Relaxed structures: I4/mmm ZrH2(101) on Fm-3m Cu(111)

4 cells of ZrH2(101) on 7 of Cu(111), with [010] along [2-31]; the film is strained by +2.1% and −4.8% in the plane and +1.5% along its normal. The learned potential PET-MAD placed the film on the substrate, for up to three pairs of terminations. DFT then relaxed up to 6 Å on each side of the interface, with the rest of the substrate held and the rest of the film rigid, and the same atoms of each slab alone.

The interface (42 Cu, 32 H and 16 Zr atoms), relaxed in r2SCAN+rVV10:
90
Lattice="-1.262 6.5574 0 -5.0479 -4.3716 0 0 0 35.84" pbc="T T F"
Cu -5.047 -1.462 6.883
Cu -2.523 -1.462 6.883
Cu -3.785 0.724 6.883
Cu -1.261 0.724 6.883
Cu -5.047 2.91 6.883
Cu -2.523 2.91 6.883
Cu -1.261 5.095 6.883
Cu -5.048 -2.92 8.91
Cu -3.786 -0.734 8.91
Cu -1.262 -0.734 8.91
Cu -5.048 1.452 8.91
Cu -2.524 1.452 8.91
Cu -3.786 3.638 8.91
Cu -1.262 3.638 8.91
Cu -3.781 -2.184 10.943
Cu -5.043 0.002 10.943
Cu -2.519 0.002 10.943
Cu -6.305 2.188 10.943
Cu -3.781 2.188 10.943
Cu -1.257 2.188 10.943
Cu -2.519 4.374 10.943
Cu -2.537 -1.458 12.988
Cu -5.048 -1.438 12.988
Cu -3.774 0.726 12.987
Cu -1.269 0.741 12.988
Cu -5.038 2.921 12.986
Cu -2.526 2.92 13.035
Cu -1.264 5.095 12.987
Cu -5.056 -2.885 14.983
Cu -1.278 -0.75 14.983
Cu -5.014 1.454 14.982
Cu -3.782 -0.725 15.075
Cu -2.54 1.442 15.095
Cu -1.235 3.636 15.096
Cu -3.788 3.671 15.095
Cu -5.044 -4.369 16.855
Cu -1.323 2.094 17.15
Cu -3.835 2.295 17.149
Cu -3.892 -2.162 17.156
Cu -2.484 -0.096 17.159
Cu -4.975 0.087 17.16
Cu -2.408 4.367 17.151
H -4.391 -2.498 18.942
H -1.951 -0.342 18.942
H -5.038 0.69 18.941
H -2.531 2.926 19.024
Zr -0.008 0.011 19.453
Zr -3.168 1.119 19.59
Zr -0.652 3.278 19.591
Zr -3.778 4.376 19.589
H -1.248 1.442 20.339
H -4.45 2.564 20.338
H -1.88 4.778 20.338
H -3.787 -0.715 20.361
H -2.494 -2.158 21.717
H -5.646 -1.069 21.717
H -3.126 1.115 21.717
H -6.28 2.21 21.687
Zr -1.221 1.474 22.44
Zr -4.393 2.573 22.44
Zr -1.856 4.772 22.439
Zr -3.753 -0.704 22.451
H -4.366 -2.521 23.194
H -1.841 -0.334 23.193
H -4.998 0.76 23.194
H -2.471 2.945 23.193
H -3.649 -0.674 24.577
H -1.125 1.512 24.577
H -4.28 2.605 24.577
H -1.756 4.79 24.577
Zr -4.26 -2.491 25.292
Zr -1.736 -0.305 25.292
Zr -4.891 0.788 25.292
Zr -2.367 2.973 25.292
H -5.49 -1.027 26.093
H -2.966 1.159 26.093
H -6.121 2.252 26.093
H -3.597 4.438 26.093
H -4.076 -2.455 27.447
H -1.552 -0.269 27.447
H -4.707 0.824 27.447
H -2.183 3.01 27.447
Zr -5.318 -0.992 28.148
Zr -2.794 1.193 28.148
Zr -5.949 2.286 28.148
Zr -3.425 4.472 28.148
H -3.418 -0.622 29.028
H -0.894 1.564 29.028
H -4.049 2.657 29.028
H -1.525 4.842 29.028

The strained slab of I4/mmm ZrH2(101) alone (32 H and 16 Zr atoms), relaxed in r2SCAN+rVV10:
48
Lattice="-1.262 6.5574 0 -5.0479 -4.3716 0 0 0 24" pbc="T T F"
H -4.545 -2.621 6.825
H -2.021 -0.435 6.825
H -5.176 0.658 6.825
H -2.652 2.843 6.825
Zr -2.651 -2.257 7.698
Zr -0.127 -0.071 7.698
Zr -3.282 1.022 7.698
Zr -0.758 3.208 7.698
H -3.901 -0.791 8.412
H -1.377 1.395 8.412
H -4.532 2.488 8.412
H -2.008 4.673 8.412
H -2.569 -2.211 9.752
H -0.046 -0.025 9.752
H -3.2 1.068 9.752
H -0.676 3.253 9.752
Zr -3.814 -0.743 10.551
Zr -1.291 1.443 10.551
Zr -4.445 2.536 10.55
Zr -1.921 4.722 10.55
H -4.423 -2.553 11.295
H -1.899 -0.367 11.295
H -5.054 0.726 11.295
H -2.53 2.911 11.295
H -3.677 -0.67 12.679
H -1.153 1.516 12.679
H -4.308 2.609 12.679
H -1.784 4.795 12.679
Zr -4.288 -2.487 13.394
Zr -1.764 -0.301 13.394
Zr -4.919 0.792 13.394
Zr -2.395 2.978 13.394
H -5.518 -1.022 14.194
H -2.994 1.163 14.194
H -6.149 2.256 14.194
H -3.625 4.442 14.194
H -4.104 -2.45 15.549
H -1.58 -0.264 15.549
H -4.735 0.828 15.549
H -2.211 3.014 15.549
Zr -5.346 -0.988 16.249
Zr -2.822 1.198 16.249
Zr -5.977 2.291 16.249
Zr -3.453 4.476 16.249
H -3.446 -0.618 17.129
H -0.922 1.568 17.129
H -4.077 2.661 17.129
H -1.553 4.847 17.129
